Relaxed structures from a DFT study of an adlayer of atomic C on Si-terminated TaSi2(10-12)

They can include metastable forms and reference structures, such as a clean host or a free molecule. Learned potentials proposed many of the starting structures, and made any amorphous part.

A slab (C6Si60Ta27), relaxed in rev-vdW-DF2 with the first 45 atoms held:
93
Lattice="14.3049 0 0 -4.6427 10.6756 0 0 0 22.5" pbc="T T F"
Si 10.787 1.638 6
Si 6.519 2.264 6.038
Si -0.298 5.197 6
Si 9.74 5.822 6.038
Si 2.923 8.755 6
Si -1.344 9.381 6.038
Si 13.721 0.529 6.488
Si 2.636 4.087 6.488
Si 5.857 7.646 6.488
Ta 8.317 0.564 6.88
Si 4.068 1.101 6.86
Ta 11.538 4.123 6.88
Si 7.289 4.66 6.86
Ta 0.454 7.681 6.88
Si 10.509 8.218 6.86
Ta 0.257 3.004 7.31
Ta 3.478 6.563 7.31
Ta 6.698 10.121 7.31
Ta 1.67 0.107 7.74
Ta 4.891 3.665 7.74
Ta 8.112 7.224 7.74
Si 9.069 3.049 7.759
Si -2.015 6.607 7.759
Si 1.205 10.166 7.759
Si 12.182 1.921 8.132
Si 1.098 5.48 8.132
Si 4.319 9.038 8.132
Si 6.761 2.045 8.581
Si 2.493 2.671 8.62
Si 9.981 5.604 8.581
Si 5.714 6.229 8.62
Si -1.103 9.162 8.581
Si 8.935 9.788 8.62
Si 9.695 0.936 9.069
Si -1.389 4.494 9.069
Si 1.831 8.053 9.069
Si 0.042 1.508 9.442
Si 3.263 5.067 9.442
Si 6.483 8.625 9.442
Ta 4.291 0.971 9.461
Ta 7.512 4.53 9.461
Ta 10.733 8.088 9.461
Ta 10.536 3.411 9.891
Ta -0.548 6.97 9.891
Ta 2.672 10.528 9.891
Ta 11.941 0.498 10.316
Si 5.048 3.45 10.32
Ta 0.857 4.059 10.301
Si 8.286 7.012 10.293
Ta 4.062 7.626 10.292
Si -2.784 10.587 10.331
Si 8.161 2.333 10.717
Si 11.386 5.819 10.668
Si 0.313 9.396 10.677
Si 12.781 3.02 11.141
Si 2.768 2.48 11.216
Si 5.941 6.021 11.162
Si 1.666 6.585 11.191
Si 9.163 9.553 11.16
Si 4.936 10.141 11.216
Si 5.695 1.396 11.713
Si -2.131 8.483 11.661
Si 8.759 4.931 11.755
Ta 3.515 4.981 11.932
Ta 0.312 1.319 12.036
Ta 6.78 8.418 12.004
Si 10.367 1.92 12.128
Si -0.724 5.432 12.131
Si 2.486 9.127 12.124
Ta 6.407 3.819 12.471
Ta 9.803 7.287 12.508
Ta 3.287 0.262 12.621
Ta 7.996 0.885 12.844
Ta 11.072 4.492 12.864
Ta 0.089 8.072 12.923
Si 0.839 3.728 12.968
Si 3.903 7.411 12.954
Si 12.253 0.219 13.076
C 7.983 7.013 13.225
C 1.45 0.236 13.452
Si 3.829 2.976 13.541
Si 12.752 2.606 13.583
Si 8.806 3.262 13.575
Si 9.756 9.692 13.632
Si 5.262 9.818 13.745
C 2.402 4.307 13.793
Si 1.999 6.151 13.804
Si 6.404 6.315 13.769
C 5.42 7.935 13.844
Si -1.915 6.917 13.88
Si 1.299 10.65 13.91
C 10.802 6.165 14.011
C -0.251 9.78 13.998

A slab (C9Si60Ta27), relaxed in rev-vdW-DF2 with the first 45 atoms held:
96
Lattice="14.3049 0 0 -4.6427 10.6756 0 0 0 22.5" pbc="T T F"
Si 10.787 1.638 6
Si 6.519 2.264 6.038
Si -0.298 5.197 6
Si 9.74 5.822 6.038
Si 2.923 8.755 6
Si -1.344 9.381 6.038
Si 13.721 0.529 6.488
Si 2.636 4.087 6.488
Si 5.857 7.646 6.488
Ta 8.317 0.564 6.88
Si 4.068 1.101 6.86
Ta 11.538 4.123 6.88
Si 7.289 4.66 6.86
Ta 0.454 7.681 6.88
Si 10.509 8.218 6.86
Ta 0.257 3.004 7.31
Ta 3.478 6.563 7.31
Ta 6.698 10.121 7.31
Ta 1.67 0.107 7.74
Ta 4.891 3.665 7.74
Ta 8.112 7.224 7.74
Si 9.069 3.049 7.759
Si -2.015 6.607 7.759
Si 1.205 10.166 7.759
Si 12.182 1.921 8.132
Si 1.098 5.48 8.132
Si 4.319 9.038 8.132
Si 6.761 2.045 8.581
Si 2.493 2.671 8.62
Si 9.981 5.604 8.581
Si 5.714 6.229 8.62
Si -1.103 9.162 8.581
Si 8.935 9.788 8.62
Si 9.695 0.936 9.069
Si -1.389 4.494 9.069
Si 1.831 8.053 9.069
Si 0.042 1.508 9.442
Si 3.263 5.067 9.442
Si 6.483 8.625 9.442
Ta 4.291 0.971 9.461
Ta 7.512 4.53 9.461
Ta 10.733 8.088 9.461
Ta 10.536 3.411 9.891
Ta -0.548 6.97 9.891
Ta 2.672 10.528 9.891
Ta 11.91 0.486 10.321
Si 5.094 3.477 10.327
Ta 0.826 4.048 10.285
Si 8.295 7.024 10.333
Ta 4.061 7.606 10.286
Si -2.798 10.567 10.302
Si 8.153 2.276 10.674
Si 11.402 5.819 10.672
Si 0.314 9.419 10.688
Si 4.892 10.118 11.145
Si 2.727 2.486 11.152
Si 12.763 2.948 11.177
Si 5.942 6.033 11.211
Si 1.666 6.538 11.186
Si 9.168 9.579 11.167
Si 8.979 4.922 11.604
Si 5.687 1.397 11.698
Si -2.17 8.521 11.752
Si 10.311 1.921 11.944
Ta 0.344 1.281 12.035
Ta 3.542 4.867 12.012
Ta 6.737 8.455 12.035
Si -0.785 5.527 12.122
Si 2.488 9.09 12.139
Ta 3.312 0.316 12.43
Ta 6.621 3.808 12.636
Ta 9.779 7.349 12.598
Ta 0.135 8.002 12.849
Ta 7.979 0.934 12.897
Si 0.612 3.756 12.931
Ta 11.135 4.432 12.936
Si 3.855 7.268 12.928
Si 11.613 0.201 13.074
C 1.619 0.073 13.395
C 4.815 3.713 13.393
C 8.002 7.515 13.474
Si 0.997 10.419 13.631
Si 4.892 9.611 13.746
C 13.21 0.721 13.801
Si 13.013 2.582 13.785
Si 3.306 2.801 13.76
C 2.129 4.268 13.8
Si 1.872 6.122 13.767
Si 9.727 9.917 13.802
C 7.913 2.805 13.895
Si 6.586 6.438 13.887
Si -1.922 7.057 13.92
C 5.291 7.827 13.905
C 10.858 6.146 14.002
C 10.015 0.694 14.105
Si 9.691 2.549 14.261

A slab (C9Si60Ta27), relaxed in rev-vdW-DF2 with the first 45 atoms held:
96
Lattice="14.3049 0 0 -4.6427 10.6756 0 0 0 22.5" pbc="T T F"
Si 10.787 1.638 6
Si 6.519 2.264 6.038
Si -0.298 5.197 6
Si 9.74 5.822 6.038
Si 2.923 8.755 6
Si -1.344 9.381 6.038
Si 13.721 0.529 6.488
Si 2.636 4.087 6.488
Si 5.857 7.646 6.488
Ta 8.317 0.564 6.88
Si 4.068 1.101 6.86
Ta 11.538 4.123 6.88
Si 7.289 4.66 6.86
Ta 0.454 7.681 6.88
Si 10.509 8.218 6.86
Ta 0.257 3.004 7.31
Ta 3.478 6.563 7.31
Ta 6.698 10.121 7.31
Ta 1.67 0.107 7.74
Ta 4.891 3.665 7.74
Ta 8.112 7.224 7.74
Si 9.069 3.049 7.759
Si -2.015 6.607 7.759
Si 1.205 10.166 7.759
Si 12.182 1.921 8.132
Si 1.098 5.48 8.132
Si 4.319 9.038 8.132
Si 6.761 2.045 8.581
Si 2.493 2.671 8.62
Si 9.981 5.604 8.581
Si 5.714 6.229 8.62
Si -1.103 9.162 8.581
Si 8.935 9.788 8.62
Si 9.695 0.936 9.069
Si -1.389 4.494 9.069
Si 1.831 8.053 9.069
Si 0.042 1.508 9.442
Si 3.263 5.067 9.442
Si 6.483 8.625 9.442
Ta 4.291 0.971 9.461
Ta 7.512 4.53 9.461
Ta 10.733 8.088 9.461
Ta 10.536 3.411 9.891
Ta -0.548 6.97 9.891
Ta 2.672 10.528 9.891
Ta 11.919 0.492 10.287
Si 5.079 3.467 10.317
Ta 0.834 4.051 10.287
Si 8.3 7.026 10.317
Ta 4.055 7.609 10.287
Si -2.784 10.584 10.317
Si 8.169 2.278 10.659
Si 11.389 5.837 10.66
Si 0.305 9.396 10.66
Si 2.731 2.476 11.169
Si 12.767 2.979 11.166
Si 5.952 6.034 11.169
Si 1.683 6.537 11.166
Si 9.172 9.592 11.168
Si 4.904 10.096 11.166
Si 5.707 1.389 11.673
Si 8.929 4.947 11.673
Si -2.156 8.506 11.673
Ta 0.321 1.316 12.022
Ta 3.542 4.875 12.022
Ta 6.763 8.434 12.022
Si 10.324 1.951 12.076
Si -0.76 5.51 12.076
Si 2.461 9.069 12.076
Ta 3.331 0.281 12.56
Ta 6.552 3.839 12.56
Ta 9.773 7.398 12.56
Si 11.7 0.209 12.944
Ta 7.947 0.956 12.882
Si 0.616 3.768 12.944
Ta 11.168 4.514 12.881
Si 3.836 7.327 12.943
Ta 0.083 8.073 12.881
C 1.56 0.192 13.403
C 4.781 3.75 13.403
C 8.002 7.309 13.403
C 13.196 0.752 13.817
Si 12.961 2.604 13.767
Si 3.287 2.836 13.833
C 2.111 4.31 13.818
Si 1.877 6.163 13.767
Si 6.507 6.394 13.833
C 5.331 7.869 13.818
Si 5.098 9.722 13.768
Si 9.728 9.953 13.832
Si 9.142 3.44 13.875
Si -1.942 6.999 13.875
Si 1.278 10.558 13.875
C 7.585 2.63 14.006
C 10.806 6.189 14.006
C -0.279 9.747 14.006

A slab (C9Si60Ta27), relaxed in rev-vdW-DF2 with the first 45 atoms held:
96
Lattice="14.3049 0 0 -4.6427 10.6756 0 0 0 22.5" pbc="T T F"
Si 10.787 1.638 6
Si 6.519 2.264 6.038
Si -0.298 5.197 6
Si 9.74 5.822 6.038
Si 2.923 8.755 6
Si -1.344 9.381 6.038
Si 13.721 0.529 6.488
Si 2.636 4.087 6.488
Si 5.857 7.646 6.488
Ta 8.317 0.564 6.88
Si 4.068 1.101 6.86
Ta 11.538 4.123 6.88
Si 7.289 4.66 6.86
Ta 0.454 7.681 6.88
Si 10.509 8.218 6.86
Ta 0.257 3.004 7.31
Ta 3.478 6.563 7.31
Ta 6.698 10.121 7.31
Ta 1.67 0.107 7.74
Ta 4.891 3.665 7.74
Ta 8.112 7.224 7.74
Si 9.069 3.049 7.759
Si -2.015 6.607 7.759
Si 1.205 10.166 7.759
Si 12.182 1.921 8.132
Si 1.098 5.48 8.132
Si 4.319 9.038 8.132
Si 6.761 2.045 8.581
Si 2.493 2.671 8.62
Si 9.981 5.604 8.581
Si 5.714 6.229 8.62
Si -1.103 9.162 8.581
Si 8.935 9.788 8.62
Si 9.695 0.936 9.069
Si -1.389 4.494 9.069
Si 1.831 8.053 9.069
Si 0.042 1.508 9.442
Si 3.263 5.067 9.442
Si 6.483 8.625 9.442
Ta 4.291 0.971 9.461
Ta 7.512 4.53 9.461
Ta 10.733 8.088 9.461
Ta 10.536 3.411 9.891
Ta -0.548 6.97 9.891
Ta 2.672 10.528 9.891
Ta 11.92 0.496 10.32
Si 5.065 3.472 10.328
Ta 0.857 4.059 10.31
Si 8.303 6.992 10.343
Ta 4.059 7.622 10.295
Si -2.78 10.573 10.323
Si 8.145 2.304 10.665
Si 11.376 5.822 10.691
Si 0.306 9.39 10.674
Si 4.905 10.122 11.148
Si 2.784 2.483 11.192
Si 12.8 2.971 11.187
Si 5.926 6.013 11.202
Si 1.662 6.567 11.183
Si 9.163 9.575 11.196
Si 5.71 1.41 11.634
Si -2.154 8.484 11.686
Si 8.84 4.867 11.773
Si 10.318 1.938 11.932
Ta 3.51 4.964 11.911
Ta 0.371 1.299 12.035
Si -0.746 5.427 12.107
Ta 6.754 8.439 12.051
Si 2.484 9.095 12.107
Ta 3.392 0.274 12.567
Ta 6.482 3.76 12.591
Ta 9.765 7.33 12.606
Ta 8.02 0.934 12.842
Ta 11.158 4.444 12.923
Si 3.852 7.33 12.936
Ta 0.108 8.059 12.92
Si 0.839 3.726 12.982
Si 11.645 0.246 13.077
C 1.611 0.179 13.399
C 7.956 7.261 13.402
Si 3.829 2.985 13.525
Si 4.978 9.658 13.75
C 13.237 0.751 13.813
Si 13.087 2.619 13.774
C 7.88 2.88 13.791
C 2.399 4.277 13.799
Si 1.975 6.107 13.804
Si 9.766 9.942 13.821
Si 6.445 6.346 13.853
Si -1.916 6.92 13.869
C 5.301 7.87 13.912
Si 1.316 10.62 13.904
C 10.821 6.124 14.038
C -0.241 9.754 13.992
C 10.029 0.743 14.119
Si 9.663 2.601 14.225

A slab (C12Si60Ta27), relaxed in rev-vdW-DF2 with the first 45 atoms held:
99
Lattice="14.3049 0 0 -4.6427 10.6756 0 0 0 22.5" pbc="T T F"
Si 10.787 1.638 6
Si 6.519 2.264 6.038
Si -0.298 5.197 6
Si 9.74 5.822 6.038
Si 2.923 8.755 6
Si -1.344 9.381 6.038
Si 13.721 0.529 6.488
Si 2.636 4.087 6.488
Si 5.857 7.646 6.488
Ta 8.317 0.564 6.88
Si 4.068 1.101 6.86
Ta 11.538 4.123 6.88
Si 7.289 4.66 6.86
Ta 0.454 7.681 6.88
Si 10.509 8.218 6.86
Ta 0.257 3.004 7.31
Ta 3.478 6.563 7.31
Ta 6.698 10.121 7.31
Ta 1.67 0.107 7.74
Ta 4.891 3.665 7.74
Ta 8.112 7.224 7.74
Si 9.069 3.049 7.759
Si -2.015 6.607 7.759
Si 1.205 10.166 7.759
Si 12.182 1.921 8.132
Si 1.098 5.48 8.132
Si 4.319 9.038 8.132
Si 6.761 2.045 8.581
Si 2.493 2.671 8.62
Si 9.981 5.604 8.581
Si 5.714 6.229 8.62
Si -1.103 9.162 8.581
Si 8.935 9.788 8.62
Si 9.695 0.936 9.069
Si -1.389 4.494 9.069
Si 1.831 8.053 9.069
Si 0.042 1.508 9.442
Si 3.263 5.067 9.442
Si 6.483 8.625 9.442
Ta 4.291 0.971 9.461
Ta 7.512 4.53 9.461
Ta 10.733 8.088 9.461
Ta 10.536 3.411 9.891
Ta -0.548 6.97 9.891
Ta 2.672 10.528 9.891
Ta 11.931 0.492 10.316
Ta 0.853 4.051 10.303
Si 8.296 6.985 10.339
Ta 4.046 7.611 10.286
Si -2.776 10.572 10.332
Si 5.034 3.498 10.37
Si 11.329 5.875 10.648
Si 8.197 2.294 10.67
Si 0.327 9.387 10.654
Si 1.647 6.591 11.142
Si 2.736 2.487 11.162
Si 12.834 2.998 11.166
Si 5.891 5.964 11.216
Si 9.181 9.583 11.216
Si 4.887 10.056 11.204
Si 5.743 1.462 11.611
Si -2.118 8.444 11.626
Si 8.837 4.833 11.754
Ta 3.429 4.995 11.909
Si -0.853 5.331 11.873
Ta 6.746 8.361 12.038
Ta 0.393 1.332 12.101
Si 10.414 1.942 12.075
Si 2.434 9.164 12.176
Ta 3.456 0.242 12.498
Ta 9.755 7.348 12.637
Ta 6.398 3.742 12.728
Ta 11.123 4.527 12.825
Si 11.881 0.126 12.888
Ta 8.035 0.889 12.885
Ta 0.057 8.011 12.88
Si 3.772 7.357 12.951
C 1.69 0.297 13.428
C 4.684 1.974 13.428
C 7.954 7.225 13.423
Si 0.658 3.713 13.471
C -0.143 5.511 13.623
C 11.118 2.629 13.808
C 7.957 2.89 13.803
Si 1.83 6.096 13.845
Si 6.438 6.318 13.844
C 0.128 9.758 13.814
Si 9.947 9.865 13.789
C 13.325 0.564 13.882
C 10.996 6.248 13.918
C 5.278 7.817 13.878
Si 5.251 9.659 13.86
Si 5.742 0.572 14.041
Si 4.071 3.605 13.988
C 2.378 4.318 13.977
Si -1.579 6.591 14.269
Si 12.983 2.306 14.354
C 9.144 0.413 14.633
Si 9.473 2.22 14.681

A slab (C12Si60Ta27), relaxed in rev-vdW-DF2 with the first 45 atoms held:
99
Lattice="14.3049 0 0 -4.6427 10.6756 0 0 0 22.5" pbc="T T F"
Si 10.787 1.638 6
Si 6.519 2.264 6.038
Si -0.298 5.197 6
Si 9.74 5.822 6.038
Si 2.923 8.755 6
Si -1.344 9.381 6.038
Si 13.721 0.529 6.488
Si 2.636 4.087 6.488
Si 5.857 7.646 6.488
Ta 8.317 0.564 6.88
Si 4.068 1.101 6.86
Ta 11.538 4.123 6.88
Si 7.289 4.66 6.86
Ta 0.454 7.681 6.88
Si 10.509 8.218 6.86
Ta 0.257 3.004 7.31
Ta 3.478 6.563 7.31
Ta 6.698 10.121 7.31
Ta 1.67 0.107 7.74
Ta 4.891 3.665 7.74
Ta 8.112 7.224 7.74
Si 9.069 3.049 7.759
Si -2.015 6.607 7.759
Si 1.205 10.166 7.759
Si 12.182 1.921 8.132
Si 1.098 5.48 8.132
Si 4.319 9.038 8.132
Si 6.761 2.045 8.581
Si 2.493 2.671 8.62
Si 9.981 5.604 8.581
Si 5.714 6.229 8.62
Si -1.103 9.162 8.581
Si 8.935 9.788 8.62
Si 9.695 0.936 9.069
Si -1.389 4.494 9.069
Si 1.831 8.053 9.069
Si 0.042 1.508 9.442
Si 3.263 5.067 9.442
Si 6.483 8.625 9.442
Ta 4.291 0.971 9.461
Ta 7.512 4.53 9.461
Ta 10.733 8.088 9.461
Ta 10.536 3.411 9.891
Ta -0.548 6.97 9.891
Ta 2.672 10.528 9.891
Ta 11.931 0.492 10.316
Ta 0.853 4.051 10.302
Si 8.295 6.985 10.339
Ta 4.046 7.611 10.285
Si -2.775 10.572 10.332
Si 5.035 3.498 10.37
Si 11.33 5.875 10.647
Si 8.197 2.293 10.669
Si 0.327 9.386 10.655
Si 1.647 6.591 11.142
Si 2.737 2.488 11.163
Si 12.834 2.999 11.165
Si 5.891 5.964 11.216
Si 9.181 9.584 11.216
Si 4.886 10.056 11.205
Si 5.743 1.462 11.611
Si -2.117 8.444 11.627
Si 8.836 4.832 11.755
Ta 3.43 4.995 11.909
Si -0.852 5.331 11.873
Ta 6.745 8.361 12.038
Ta 0.393 1.333 12.102
Si 10.415 1.942 12.076
Si 2.434 9.166 12.177
Ta 3.457 0.243 12.498
Ta 9.754 7.348 12.637
Ta 6.397 3.741 12.727
Ta 11.123 4.529 12.824
Si 11.88 0.125 12.889
Ta 8.035 0.89 12.885
Ta 0.058 8.009 12.88
Si 3.771 7.357 12.952
C 1.691 0.297 13.428
C 4.684 1.974 13.429
C 7.953 7.226 13.424
Si 0.657 3.712 13.473
C -0.143 5.511 13.622
C 11.119 2.631 13.808
C 7.959 2.894 13.801
Si 1.829 6.096 13.843
Si 6.437 6.319 13.847
C 0.13 9.757 13.813
Si 9.947 9.866 13.788
C 13.325 0.564 13.882
C 10.994 6.249 13.918
C 5.277 7.819 13.878
Si 5.249 9.661 13.86
Si 5.743 0.572 14.041
Si 4.07 3.605 13.986
C 2.377 4.318 13.977
Si -1.58 6.59 14.269
Si 12.983 2.305 14.354
C 9.144 0.416 14.633
Si 9.473 2.222 14.68

A slab (C12Si60Ta27), relaxed in rev-vdW-DF2 with the first 45 atoms held:
99
Lattice="14.3049 0 0 -4.6427 10.6756 0 0 0 22.5" pbc="T T F"
Si 10.787 1.638 6
Si 6.519 2.264 6.038
Si -0.298 5.197 6
Si 9.74 5.822 6.038
Si 2.923 8.755 6
Si -1.344 9.381 6.038
Si 13.721 0.529 6.488
Si 2.636 4.087 6.488
Si 5.857 7.646 6.488
Ta 8.317 0.564 6.88
Si 4.068 1.101 6.86
Ta 11.538 4.123 6.88
Si 7.289 4.66 6.86
Ta 0.454 7.681 6.88
Si 10.509 8.218 6.86
Ta 0.257 3.004 7.31
Ta 3.478 6.563 7.31
Ta 6.698 10.121 7.31
Ta 1.67 0.107 7.74
Ta 4.891 3.665 7.74
Ta 8.112 7.224 7.74
Si 9.069 3.049 7.759
Si -2.015 6.607 7.759
Si 1.205 10.166 7.759
Si 12.182 1.921 8.132
Si 1.098 5.48 8.132
Si 4.319 9.038 8.132
Si 6.761 2.045 8.581
Si 2.493 2.671 8.62
Si 9.981 5.604 8.581
Si 5.714 6.229 8.62
Si -1.103 9.162 8.581
Si 8.935 9.788 8.62
Si 9.695 0.936 9.069
Si -1.389 4.494 9.069
Si 1.831 8.053 9.069
Si 0.042 1.508 9.442
Si 3.263 5.067 9.442
Si 6.483 8.625 9.442
Ta 4.291 0.971 9.461
Ta 7.512 4.53 9.461
Ta 10.733 8.088 9.461
Ta 10.536 3.411 9.891
Ta -0.548 6.97 9.891
Ta 2.672 10.528 9.891
Ta 0.847 4.046 10.301
Si 8.297 6.987 10.329
Ta 4.047 7.598 10.281
Si -2.782 10.564 10.343
Ta 11.924 0.502 10.363
Si 5.058 3.481 10.383
Si 11.325 5.888 10.615
Si 8.197 2.301 10.686
Si 0.317 9.395 10.657
Si 1.648 6.56 11.128
Si 4.914 10.057 11.129
Si 2.72 2.454 11.152
Si 12.829 3.008 11.173
Si 5.87 5.936 11.241
Si 9.15 9.598 11.221
Si -2.116 8.445 11.64
Si 5.745 1.44 11.651
Si 8.832 4.844 11.743
Ta 3.406 4.919 11.89
Si -0.845 5.35 11.886
Ta 0.375 1.33 12.09
Si 10.448 2.005 12.065
Ta 6.751 8.359 12.056
Si 2.49 9.105 12.171
Ta 3.457 0.213 12.542
Ta 9.734 7.382 12.601
Ta 8.082 0.886 12.818
Ta 6.459 3.697 12.751
Ta 11.126 4.615 12.807
Si 3.747 7.194 12.926
Ta 0.098 8.029 12.871
Si 11.551 0.108 13.183
C 1.646 0.287 13.426
C 4.773 1.912 13.434
Si 0.661 3.658 13.48
C 7.947 7.295 13.46
C -0.11 5.476 13.634
Si 4.878 9.418 13.726
C 11.201 2.8 13.818
Si 6.489 6.264 13.83
C 0.16 9.75 13.836
Si 9.873 9.875 13.769
C 13.211 0.535 13.867
C 7.949 2.722 13.928
Si 4.087 3.534 13.933
Si 1.835 6.006 13.869
C 11.056 6.368 13.856
C 5.225 7.658 13.893
C 2.388 4.228 13.997
Si 5.852 0.528 14.062
C 9.907 0.381 14.315
Si 13.01 2.302 14.315
Si -1.516 6.602 14.284
Si 9.605 2.168 14.571

A slab (C15Si60Ta27), relaxed in rev-vdW-DF2 with the first 45 atoms held:
102
Lattice="14.3049 0 0 -4.6427 10.6756 0 0 0 22.5" pbc="T T F"
Si 10.787 1.638 6
Si 6.519 2.264 6.038
Si -0.298 5.197 6
Si 9.74 5.822 6.038
Si 2.923 8.755 6
Si -1.344 9.381 6.038
Si 13.721 0.529 6.488
Si 2.636 4.087 6.488
Si 5.857 7.646 6.488
Ta 8.317 0.564 6.88
Si 4.068 1.101 6.86
Ta 11.538 4.123 6.88
Si 7.289 4.66 6.86
Ta 0.454 7.681 6.88
Si 10.509 8.218 6.86
Ta 0.257 3.004 7.31
Ta 3.478 6.563 7.31
Ta 6.698 10.121 7.31
Ta 1.67 0.107 7.74
Ta 4.891 3.665 7.74
Ta 8.112 7.224 7.74
Si 9.069 3.049 7.759
Si -2.015 6.607 7.759
Si 1.205 10.166 7.759
Si 12.182 1.921 8.132
Si 1.098 5.48 8.132
Si 4.319 9.038 8.132
Si 6.761 2.045 8.581
Si 2.493 2.671 8.62
Si 9.981 5.604 8.581
Si 5.714 6.229 8.62
Si -1.103 9.162 8.581
Si 8.935 9.788 8.62
Si 9.695 0.936 9.069
Si -1.389 4.494 9.069
Si 1.831 8.053 9.069
Si 0.042 1.508 9.442
Si 3.263 5.067 9.442
Si 6.483 8.625 9.442
Ta 4.291 0.971 9.461
Ta 7.512 4.53 9.461
Ta 10.733 8.088 9.461
Ta 10.536 3.411 9.891
Ta -0.548 6.97 9.891
Ta 2.672 10.528 9.891
Si 8.261 6.976 10.315
Ta 4.081 7.632 10.252
Si -2.767 10.582 10.327
Ta 11.946 0.492 10.369
Si 5.048 3.482 10.396
Ta 0.862 4.072 10.364
Si 8.171 2.32 10.645
Si 11.329 5.862 10.649
Si 0.292 9.389 10.711
Si 1.687 6.519 11.042
Si 4.918 10.105 11.115
Si 2.737 2.42 11.23
Si 12.817 3.004 11.163
Si 5.891 5.901 11.239
Si 9.147 9.529 11.171
Si 5.837 1.363 11.415
Si 8.868 4.804 11.697
Si -2.214 8.483 11.73
Si 10.343 1.872 11.862
Ta 3.418 4.888 12.026
Si -0.872 5.423 12.006
Ta 6.707 8.326 12.046
Si 2.495 8.959 12.127
Ta 0.349 1.264 12.19
Ta 9.705 7.272 12.544
Ta 3.425 0.208 12.606
Ta 8.133 1.002 12.849
Ta 6.552 3.595 12.766
Si 4.011 7.194 12.756
Ta 11.099 4.484 12.894
C 2.098 7.082 12.925
Ta 0.057 8.013 12.912
Si 0.916 4.168 13.156
Si 6.875 10.66 13.15
C 5.945 1.51 13.254
C -3.038 10.552 13.277
C 7.923 7.305 13.438
C 0.293 2.636 13.739
Si 3.79 2.932 13.713
C 8.358 3.067 13.735
Si 9.768 9.641 13.726
C -0.066 5.768 13.848
C 2.877 9.779 13.803
C 13.149 0.299 13.919
C 10.898 6.25 13.909
Si 6.463 6.304 13.89
C 5.239 7.787 13.944
C 2.614 4.41 13.959
C -0.258 9.676 14.048
C 9.988 0.44 14.219
Si -1.693 6.657 14.187
Si 1.261 10.559 14.153
C 11.551 3.018 14.318
Si 4.602 9.466 14.287
Si 13.081 2.038 14.388
Si 9.901 2.286 14.4
Si 1.763 6.053 14.589

A slab (C15Si60Ta27), relaxed in rev-vdW-DF2 with the first 45 atoms held:
102
Lattice="14.3049 0 0 -4.6427 10.6756 0 0 0 22.5" pbc="T T F"
Si 10.787 1.638 6
Si 6.519 2.264 6.038
Si -0.298 5.197 6
Si 9.74 5.822 6.038
Si 2.923 8.755 6
Si -1.344 9.381 6.038
Si 13.721 0.529 6.488
Si 2.636 4.087 6.488
Si 5.857 7.646 6.488
Ta 8.317 0.564 6.88
Si 4.068 1.101 6.86
Ta 11.538 4.123 6.88
Si 7.289 4.66 6.86
Ta 0.454 7.681 6.88
Si 10.509 8.218 6.86
Ta 0.257 3.004 7.31
Ta 3.478 6.563 7.31
Ta 6.698 10.121 7.31
Ta 1.67 0.107 7.74
Ta 4.891 3.665 7.74
Ta 8.112 7.224 7.74
Si 9.069 3.049 7.759
Si -2.015 6.607 7.759
Si 1.205 10.166 7.759
Si 12.182 1.921 8.132
Si 1.098 5.48 8.132
Si 4.319 9.038 8.132
Si 6.761 2.045 8.581
Si 2.493 2.671 8.62
Si 9.981 5.604 8.581
Si 5.714 6.229 8.62
Si -1.103 9.162 8.581
Si 8.935 9.788 8.62
Si 9.695 0.936 9.069
Si -1.389 4.494 9.069
Si 1.831 8.053 9.069
Si 0.042 1.508 9.442
Si 3.263 5.067 9.442
Si 6.483 8.625 9.442
Ta 4.291 0.971 9.461
Ta 7.512 4.53 9.461
Ta 10.733 8.088 9.461
Ta 10.536 3.411 9.891
Ta -0.548 6.97 9.891
Ta 2.672 10.528 9.891
Ta 11.94 0.494 10.349
Si 5.002 3.467 10.319
Ta 0.846 4.094 10.302
Si 8.286 6.959 10.344
Ta 4.065 7.64 10.288
Si -2.797 10.546 10.332
Si 8.196 2.291 10.64
Si 11.332 5.84 10.638
Si 0.328 9.362 10.657
Si 2.699 2.462 11.117
Si 12.856 2.929 11.128
Si 1.711 6.593 11.123
Si 5.902 5.992 11.216
Si 9.177 9.52 11.214
Si 4.898 10.092 11.206
Si 5.717 1.359 11.568
Si -2.14 8.405 11.689
Si 8.898 4.718 11.791
Si -0.865 5.586 11.94
Ta 6.745 8.346 12.023
Si 10.394 1.925 12.134
Ta 3.45 4.988 12.082
Si 2.399 9.273 12.075
Ta 0.338 1.199 12.174
Ta 3.399 0.175 12.504
Ta 6.354 3.606 12.564
Ta 9.668 7.229 12.619
Ta 8.014 0.903 12.847
Si 3.824 7.56 12.843
Si 11.771 0.023 12.923
Si 0.616 4.049 12.947
Ta 11.272 4.487 12.895
Ta 0.17 7.981 12.915
C -0.87 2.993 13.029
C 5.372 5.365 13.119
C 2.181 6.767 13.165
C 1.644 0.108 13.456
C 4.894 2.02 13.454
Si 3.186 2.647 13.466
C 7.865 7.237 13.485
C 7.939 3.015 13.634
C -0.165 5.753 13.79
Si 9.883 9.681 13.803
C 13.252 0.349 13.938
C 2.188 4.032 13.927
C 10.937 6.208 13.912
C 0.014 9.732 13.887
Si 5.747 0.472 14.014
C 10.903 2.611 13.986
C 5.141 8.116 13.956
Si 5.167 9.92 13.977
Si 6.241 6.693 14.069
Si 12.625 2.024 14.32
Si -1.689 6.737 14.305
Si 1.62 5.724 14.614
Si 9.243 2.318 14.733
C 8.823 0.532 14.754
